Relaxed structures from a DFT study of these cases:
- 1,3-diisopropylimidazol-2-ylidene adsorbed on methylated amorphous SiO2 (a model of SiOCH), with 2.8 Si-CH3 and 1.4 OH per nm²
- the reaction O-H* + IiPr → O* and (IiPr·H)* (IiPr = 1,3-diisopropylimidazol-2-ylidene) on methylated amorphous SiO2 (a model of SiOCH), with 2.8 Si-CH3 and 1.4 OH per nm²

They can include metastable forms and reference structures, such as a clean host or a free molecule. Learned potentials proposed many of the starting structures, and made any amorphous part.

A slab (C13H36N2O56Si29), relaxed in r2SCAN+rVV10 with the first 34 atoms held:
136
Lattice="12.0481 0 0 -0.1842 12.0409 0 0 0 35" pbc="T T F"
H 6.495 8.504 6
H 1.397 2.37 6.221
H 5.891 4.253 6.189
H 11.44 11.547 6.236
O 0.269 11.59 6.618
O 0.771 2.226 6.933
O 8.161 3.645 7.092
H 10.634 4.226 7.212
Si 6.606 3.958 7.436
Si 6.571 8.685 7.449
Si 0.771 0.764 7.654
O 7.192 10.182 7.744
H 2.94 4.14 7.884
Si 9.444 3.98 8.027
O 5.941 2.668 8.148
O 7.549 7.546 8.092
O 5.076 8.57 8.086
O 2.237 0.405 8.21
O 6.488 5.182 8.481
O 9.145 0.083 8.704
O 11.695 0.874 8.784
O 9.067 5.368 8.81
O 3.884 10.753 8.875
O 9.703 2.679 8.951
Si 7.654 6.183 8.968
Si 7.948 10.878 9
Si 3.326 0.06 9.346
Si 10.2 1.178 9.301
Si 4.285 9.267 9.312
O 8.806 9.659 9.647
O 2.968 8.441 9.835
O 6.863 11.426 10.101
O 5.329 9.28 10.562
O 2.308 11.819 10.685
Si 3.014 4.296 9.328
O 3.027 5.893 9.454
O 4.476 1.162 9.664
Si 5.368 2.516 9.67
O 4.377 3.74 9.992
O 1.794 3.607 10.148
O 7.31 6.464 10.517
Si 2.855 7.018 10.567
O 6.538 2.649 10.803
O 10.322 1.084 10.903
Si 9.195 9.497 11.221
O 1.408 6.774 11.263
O 11.727 3.241 11.548
O 10.659 10.059 11.518
O 4.134 7.029 11.579
Si 1.294 3.303 11.66
O 9.025 7.977 11.718
Si 7.084 11.48 11.715
O 9.046 3.155 11.885
Si 7.687 7.095 11.948
Si 4.978 8.392 11.914
O 7.925 0.86 12.031
Si 10.467 2.308 11.957
Si 7.579 2.424 12.032
Si 1.997 0.287 12.127
O 8.144 10.343 12.102
O 1.984 1.923 12.202
O 0.311 11.837 12.343
O 6.414 7.955 12.518
O 1.693 4.563 12.642
Si 1.162 6.109 12.726
Si 11.406 10.64 12.833
O 5.854 11.308 12.757
O 4.004 9.235 12.888
O 8.024 5.97 13.032
O 2.735 11.589 13.242
O 11.702 6.116 13.333
O 0.255 9.367 13.307
O 10.759 1.811 13.439
O 7.041 2.764 13.528
H 9.235 3.863 13.744
O 1.934 7.17 13.706
Si 3.358 10.269 13.953
O 10.419 11.264 13.95
Si 1.136 8.471 14.32
Si 5.948 11.291 14.419
Si 10.342 0.746 14.626
O 9.184 4.274 14.619
Si 8.521 5.762 14.566
O 8.715 0.966 14.731
H 7.036 9.155 14.72
H 8.256 10.428 14.731
H 3.132 1.389 14.883
Si 7.382 1.862 14.888
Si 11.322 6.439 14.915
O 2.27 9.479 14.881
O 6.168 0.769 14.971
H 1.351 1.543 15.006
H 2.377 2.981 15.011
O 9.737 6.786 14.976
O 4.512 10.739 14.96
C 7.254 10.168 15.061
C 2.311 1.942 15.339
H 6.239 5.493 15.41
O 0.096 7.806 15.375
H 11.502 4.1 15.702
C 7.119 6.06 15.718
H 6.86 7.121 15.695
O 11.086 0.987 15.965
H 0.924 5.046 16.03
C 11.878 5.073 16.021
H 7.229 10.178 16.155
C 7.331 2.777 16.485
H 6.497 3.475 16.547
H 10.972 9.59 16.479
H 8.26 3.31 16.668
H 7.366 5.797 16.747
C 2.406 1.88 16.85
H 4.565 1.909 16.887
H 0.056 0.407 17.014
H 11.545 5.248 17.048
H 3.797 3.476 17.097
N 2.203 0.489 17.33
H 7.202 2.028 17.271
H 1.574 2.44 17.284
H 10.383 11.038 17.302
C 3.727 2.421 17.363
C 10.709 10.008 17.45
C 0.803 11.986 17.459
H 0.683 8.051 17.702
C 2.972 11.624 17.735
H 4.025 11.823 17.671
H 9.875 9.431 17.851
N 0.961 10.752 17.957
C 2.307 10.509 18.137
H 3.817 2.333 18.447
C 11.878 9.905 18.417
H 2.685 9.573 18.499
C 0.289 8.473 18.627
H 11.474 7.877 18.924
H 1.034 8.388 19.418
H 11.579 10.324 19.384

A slab (C4H20O56Si29), relaxed in r2SCAN+rVV10 with the first 34 atoms held:
109
Lattice="12.0481 0 0 -0.1842 12.0409 0 0 0 35" pbc="T T F"
H 6.495 8.504 6
H 1.397 2.37 6.221
H 5.891 4.253 6.189
H 11.44 11.547 6.236
O 0.269 11.59 6.618
O 0.771 2.226 6.933
O 8.161 3.645 7.092
H 10.634 4.226 7.212
Si 6.606 3.958 7.436
Si 6.571 8.685 7.449
Si 0.771 0.764 7.654
O 7.192 10.182 7.744
H 2.94 4.14 7.884
Si 9.444 3.98 8.027
O 5.941 2.668 8.148
O 7.549 7.546 8.092
O 5.076 8.57 8.086
O 2.237 0.405 8.21
O 6.488 5.182 8.481
O 9.145 0.083 8.704
O 11.695 0.874 8.784
O 9.067 5.368 8.81
O 3.884 10.753 8.875
O 9.703 2.679 8.951
Si 7.654 6.183 8.968
Si 7.948 10.878 9
Si 3.326 0.06 9.346
Si 10.2 1.178 9.301
Si 4.285 9.267 9.312
O 8.806 9.659 9.647
O 2.968 8.441 9.835
O 6.863 11.426 10.101
O 5.329 9.28 10.562
O 2.308 11.819 10.685
Si 3.015 4.298 9.331
O 3.012 5.893 9.469
O 4.473 1.163 9.661
Si 5.366 2.514 9.669
O 4.384 3.745 9.99
O 1.802 3.599 10.151
O 7.306 6.463 10.516
Si 2.85 7.024 10.581
O 6.536 2.624 10.809
O 10.323 1.087 10.904
Si 9.205 9.48 11.211
O 1.407 6.793 11.289
O 11.726 3.26 11.542
O 10.684 10.025 11.477
O 4.136 7.032 11.583
Si 1.299 3.315 11.666
O 9.02 7.967 11.718
Si 7.093 11.465 11.714
Si 10.466 2.334 11.926
O 9.039 3.156 11.869
Si 4.968 8.402 11.919
Si 7.577 2.411 12.036
Si 7.675 7.092 11.951
Si 2.006 0.293 12.134
O 7.932 0.845 12.069
O 8.18 10.352 12.095
O 1.965 1.928 12.213
O 0.315 11.83 12.334
O 6.409 7.964 12.517
O 1.684 4.575 12.644
O 5.864 11.261 12.741
Si 1.156 6.123 12.752
Si 11.435 10.602 12.784
O 3.976 9.248 12.869
O 8.005 5.962 13.033
O 0.271 9.351 13.292
O 2.739 11.615 13.259
O 10.756 1.819 13.417
O 11.695 6.127 13.354
O 7.072 2.763 13.537
H 9.202 3.884 13.749
O 1.928 7.17 13.743
O 10.393 11.236 13.873
Si 3.354 10.28 13.959
Si 1.135 8.479 14.352
Si 5.966 11.242 14.407
Si 10.319 0.687 14.492
O 9.163 4.277 14.632
Si 8.498 5.773 14.576
H 7.073 9.114 14.692
H 8.281 10.389 14.732
O 6.23 0.724 14.922
O 8.784 1.034 14.854
Si 7.373 1.869 14.907
Si 11.3 6.483 14.933
O 2.265 9.497 14.882
O 4.533 10.711 14.949
O 9.709 6.804 14.96
C 7.275 10.126 15.047
H 6.228 5.459 15.432
O 0.061 7.848 15.387
H 11.423 4.166 15.708
C 7.092 6.058 15.722
H 6.801 7.109 15.676
O 11.259 0.752 15.808
C 11.831 5.117 16.048
H 0.874 5.051 16.063
H 7.235 10.122 16.139
H 11.206 1.534 16.359
C 7.208 2.777 16.492
H 6.28 3.348 16.528
H 8.042 3.442 16.696
H 7.346 5.831 16.757
H 11.496 5.299 17.072
H 7.157 2.023 17.281

A slab (C13H36N2O56Si29), relaxed in r2SCAN+rVV10 with the first 34 atoms held:
136
Lattice="12.0481 0 0 -0.1842 12.0409 0 0 0 35" pbc="T T F"
H 6.495 8.504 6
H 1.397 2.37 6.221
H 5.891 4.253 6.189
H 11.44 11.547 6.236
O 0.269 11.59 6.618
O 0.771 2.226 6.933
O 8.161 3.645 7.092
H 10.634 4.226 7.212
Si 6.606 3.958 7.436
Si 6.571 8.685 7.449
Si 0.771 0.764 7.654
O 7.192 10.182 7.744
H 2.94 4.14 7.884
Si 9.444 3.98 8.027
O 5.941 2.668 8.148
O 7.549 7.546 8.092
O 5.076 8.57 8.086
O 2.237 0.405 8.21
O 6.488 5.182 8.481
O 9.145 0.083 8.704
O 11.695 0.874 8.784
O 9.067 5.368 8.81
O 3.884 10.753 8.875
O 9.703 2.679 8.951
Si 7.654 6.183 8.968
Si 7.948 10.878 9
Si 3.326 0.06 9.346
Si 10.2 1.178 9.301
Si 4.285 9.267 9.312
O 8.806 9.659 9.647
O 2.968 8.441 9.835
O 6.863 11.426 10.101
O 5.329 9.28 10.562
O 2.308 11.819 10.685
Si 3.016 4.299 9.332
O 3.013 5.893 9.478
O 4.474 1.164 9.666
Si 5.372 2.515 9.675
O 4.382 3.744 9.992
O 1.8 3.607 10.155
O 7.289 6.469 10.511
Si 2.846 7.027 10.585
O 6.529 2.638 10.829
O 10.322 1.075 10.899
Si 9.202 9.477 11.212
O 1.405 6.796 11.299
O 11.713 3.25 11.528
O 10.684 10.006 11.47
O 4.124 7.04 11.598
Si 1.275 3.313 11.66
O 9.011 7.961 11.717
Si 7.098 11.467 11.715
O 9.051 3.149 11.875
Si 7.662 7.096 11.944
Si 4.965 8.409 11.919
O 7.937 0.846 12.039
Si 10.47 2.3 11.95
Si 7.592 2.409 12.044
Si 1.99 0.297 12.123
O 8.168 10.339 12.095
O 1.958 1.933 12.215
O 0.311 11.824 12.302
O 6.4 7.969 12.522
O 1.657 4.571 12.655
Si 1.142 6.124 12.757
Si 11.429 10.602 12.777
O 5.872 11.285 12.759
O 3.976 9.268 12.865
O 7.969 5.956 13.022
O 0.317 9.352 13.235
O 2.73 11.643 13.269
O 10.784 1.792 13.42
O 11.682 6.148 13.36
O 7.11 2.731 13.563
H 9.253 3.893 13.744
O 1.928 7.153 13.763
H 3.9 2.304 13.911
H 3.916 4.074 13.945
Si 3.354 10.302 13.948
O 10.421 11.21 13.875
Si 1.135 8.488 14.324
Si 5.979 11.25 14.422
Si 10.434 0.68 14.594
C 4.01 3.175 14.555
O 9.205 4.316 14.613
Si 8.493 5.782 14.552
H 7.048 9.095 14.7
H 8.271 10.365 14.724
O 8.816 0.928 14.779
Si 7.477 1.809 14.907
Si 11.26 6.528 14.924
O 9.671 6.861 14.921
O 2.27 9.503 14.874
O 6.263 0.722 14.979
H 5.012 3.16 14.98
O 4.524 10.74 14.951
C 7.266 10.105 15.051
H 1.966 3.286 15.219
H 6.236 5.418 15.426
O 0.044 7.893 15.367
C 2.965 3.198 15.654
C 7.094 6.024 15.723
H 6.786 7.072 15.704
H 11.444 4.207 15.753
O 11.294 0.843 15.872
H 0.846 1.209 16.051
C 11.751 5.196 16.095
H 3.161 5.289 16.107
H 7.244 10.106 16.144
H 0.785 5.217 16.225
N 2.943 1.914 16.381
C 1.883 1.103 16.462
C 7.447 2.725 16.509
H 6.622 3.43 16.607
C 3.213 4.335 16.636
H 8.38 3.263 16.662
H 7.367 5.774 16.748
H 0.551 10.798 16.669
C 3.985 1.375 17.101
H 4.957 1.83 17.138
H 4.211 4.252 17.072
H 11.303 5.369 17.077
N 2.232 0.054 17.217
H 7.358 1.973 17.298
H 2.481 4.337 17.443
H 2.612 9.485 17.368
C 3.536 0.207 17.629
C 1.095 11.02 17.588
C 1.841 9.793 18.074
H 11.77 0.338 18.179
H 1.128 8.975 18.173
H 3.863 11.509 18.217
C 0.107 11.557 18.612
H 11.455 10.764 18.882
H 2.291 9.962 19.056
H 0.627 11.883 19.517
